Relaxed structures: Fm-3m K2Te(110) on Aem2 Bi2TeO5(100)

2 cells of K2Te(110) on 2 of Bi2TeO5(100), with [1-10] along [001]; the film is strained by +1.1% and −4.4% in the plane and +1.5% along its normal. The learned potential PET-MAD placed the film on the substrate, for up to three pairs of terminations. DFT then relaxed up to 6 Å on each side of the interface, with the rest of the substrate held and the rest of the film rigid, and the same atoms of each slab alone.

The interface (32 Bi, 28 K, 80 O and 30 Te atoms), relaxed in r2SCAN+rVV10:
170
Lattice="5.4944 0 0 0 16.4394 0 0 0 56" pbc="T T F"
O 1.599 2.393 7.439
O 1.614 5.812 7.441
O 4.346 10.613 7.439
O 4.361 14.032 7.441
Bi 0.242 4.11 8.022
Bi 2.99 12.329 8.022
Te 2.973 1.324 8.135
Te 2.977 6.899 8.133
Te 0.226 9.543 8.135
Te 0.23 15.119 8.133
O 4.063 2.601 8.977
O 4.079 5.635 8.979
O 1.316 10.82 8.977
O 1.332 13.855 8.979
O 2.122 0.672 9.667
O 2.12 7.555 9.661
O 4.869 8.892 9.667
O 4.867 15.774 9.661
O 0.898 4.103 9.959
O 3.645 12.323 9.959
Bi 2.832 4.109 10.999
Bi 0.085 12.329 10.999
Bi 0.23 1.394 11.124
Bi 0.229 6.827 11.125
Bi 2.977 9.614 11.124
Bi 2.976 15.047 11.125
O 1.771 2.643 12.176
O 1.771 5.577 12.176
O 4.518 10.863 12.176
O 4.518 13.796 12.176
O 1.351 0 12.385
O 4.098 0 12.385
O 1.351 8.22 12.385
O 4.098 8.22 12.385
O 4.518 2.643 12.595
O 4.518 5.577 12.595
O 1.771 10.863 12.595
O 1.771 13.796 12.595
Bi 2.979 1.397 13.648
Bi 2.979 6.823 13.648
Bi 0.232 9.617 13.648
Bi 0.232 15.043 13.648
Bi 0.078 4.11 13.773
Bi 2.825 12.329 13.773
O 3.633 4.11 14.794
O 0.886 12.329 14.794
O 4.872 0.735 15.117
O 4.872 7.485 15.117
O 2.125 8.954 15.117
O 2.125 15.705 15.117
O 1.323 2.611 15.797
O 1.323 5.608 15.797
O 4.07 10.831 15.797
O 4.07 13.828 15.797
Te 0.278 1.31 16.641
Te 0.278 6.91 16.641
Te 3.025 9.53 16.641
Te 3.025 15.129 16.641
Bi 2.903 4.11 16.723
Bi 0.156 12.329 16.723
O 4.426 2.386 17.388
O 4.426 5.833 17.388
O 1.679 10.606 17.388
O 1.679 14.053 17.388
O 1.679 2.386 18.903
O 1.679 5.833 18.903
O 4.426 10.606 18.903
O 4.426 14.053 18.903
Bi 0.156 4.11 19.568
Bi 2.903 12.329 19.568
Te 3.025 1.31 19.651
Te 3.025 6.91 19.651
Te 0.278 9.53 19.651
Te 0.278 15.129 19.651
O 4.07 2.611 20.495
O 4.07 5.608 20.495
O 1.323 10.831 20.495
O 1.323 13.828 20.495
O 2.125 0.735 21.175
O 2.125 7.485 21.175
O 4.872 8.954 21.175
O 4.872 15.705 21.175
O 0.886 4.11 21.497
O 3.633 12.329 21.497
Bi 2.825 4.11 22.518
Bi 0.078 12.329 22.518
Bi 0.232 1.397 22.644
Bi 0.232 6.823 22.644
Bi 2.979 9.617 22.644
Bi 2.979 15.043 22.644
O 1.771 2.643 23.697
O 1.771 5.577 23.697
O 4.518 10.863 23.697
O 4.518 13.796 23.697
O 1.351 0 23.906
O 4.098 0 23.906
O 1.351 8.22 23.906
O 4.098 8.22 23.906
O 4.442 2.711 24.044
O 1.713 10.954 24.057
O 4.557 5.633 24.18
O 1.822 13.84 24.163
Bi 2.957 1.386 25.135
Bi 0.225 9.633 25.133
Bi 2.967 6.822 25.155
Bi 0.224 15.024 25.177
Bi 5.485 4.083 25.333
Bi 2.767 12.327 25.341
O 3.53 4.337 26.28
O 0.848 12.63 26.293
O 2.401 9.424 26.395
O 5.002 1.087 26.451
O 4.758 7.608 26.838
O 2.025 15.819 26.788
O 1.678 2.442 27.393
O 1.065 5.501 27.362
O 4.757 10.535 27.432
O 4.05 13.916 27.38
Te 0.272 1.416 28.131
Te 3.176 9.733 28.057
Bi 2.862 4.107 28.213
Te 2.997 15.193 28.241
Te 0.234 6.926 28.271
Bi 0.364 12.351 28.285
O 2.398 11.409 28.415
O 4.668 2.835 28.676
O 1.735 14.136 29.132
O 4.357 6.048 29.195
K 3.068 12.237 30.935
K 4.641 4.018 31.125
K 3.271 7.727 31.105
Te 0.363 9.961 31.121
Te 1.821 1.899 31.271
K 4.535 16.295 31.297
K 1.028 8.07 34.041
K 1.019 11.971 33.988
Te 3.894 14.129 33.977
K 1.235 3.834 34.11
Te 3.882 5.936 34.062
K 1.266 16.251 34.096
Te 1.139 1.815 36.952
K 3.885 3.914 36.952
K 3.887 7.936 36.953
Te 1.139 10.034 36.952
K 3.885 12.133 36.952
K 3.887 16.156 36.953
K 1.14 3.826 39.871
Te 3.886 5.925 39.871
K 1.138 8.024 39.87
K 1.14 12.046 39.871
Te 3.886 14.144 39.871
K 1.138 16.243 39.87
Te 1.139 1.815 42.79
K 3.885 3.914 42.789
K 3.887 7.936 42.79
Te 1.139 10.034 42.79
K 3.885 12.133 42.789
K 3.887 16.156 42.79
K 1.135 3.821 45.661
K 1.133 8.028 45.659
K 1.135 12.041 45.661
K 1.133 16.248 45.659
Te 3.878 5.925 45.772
Te 3.878 14.145 45.772
Te 1.135 1.813 48.455
Te 1.135 10.033 48.455
K 3.882 3.759 48.57
K 3.885 8.091 48.569
K 3.882 11.979 48.57
K 3.885 16.31 48.569

The strained slab of Fm-3m K2Te(110) alone (28 K and 14 Te atoms), relaxed in r2SCAN+rVV10:
42
Lattice="5.4944 0 0 0 16.4394 0 0 0 30.72" pbc="T T F"
K 3.888 3.729 6.675
K 3.883 8.086 6.663
K 3.875 11.967 6.679
K 3.886 16.286 6.675
Te 1.139 1.79 6.778
Te 1.13 10.025 6.781
Te 3.88 5.912 9.464
Te 3.879 14.132 9.479
K 1.137 3.823 9.564
K 1.136 8.006 9.569
K 1.141 12.041 9.58
K 1.126 16.223 9.575
Te 1.136 1.804 12.439
K 3.882 3.903 12.439
K 3.884 7.926 12.44
Te 1.136 10.024 12.439
K 3.882 12.123 12.439
K 3.884 16.145 12.44
K 1.137 3.816 15.358
Te 3.883 5.914 15.358
K 1.135 8.013 15.357
K 1.137 12.035 15.358
Te 3.883 14.134 15.358
K 1.135 16.233 15.357
Te 1.136 1.804 18.277
K 3.882 3.903 18.276
K 3.884 7.926 18.277
Te 1.136 10.024 18.277
K 3.882 12.123 18.276
K 3.884 16.145 18.277
K 1.132 3.811 21.148
K 1.13 8.018 21.146
K 1.132 12.031 21.148
K 1.13 16.237 21.146
Te 3.875 5.914 21.259
Te 3.875 14.134 21.259
Te 1.132 1.802 23.942
Te 1.132 10.022 23.942
K 3.879 3.749 24.057
K 3.882 8.08 24.056
K 3.879 11.968 24.057
K 3.882 16.3 24.056
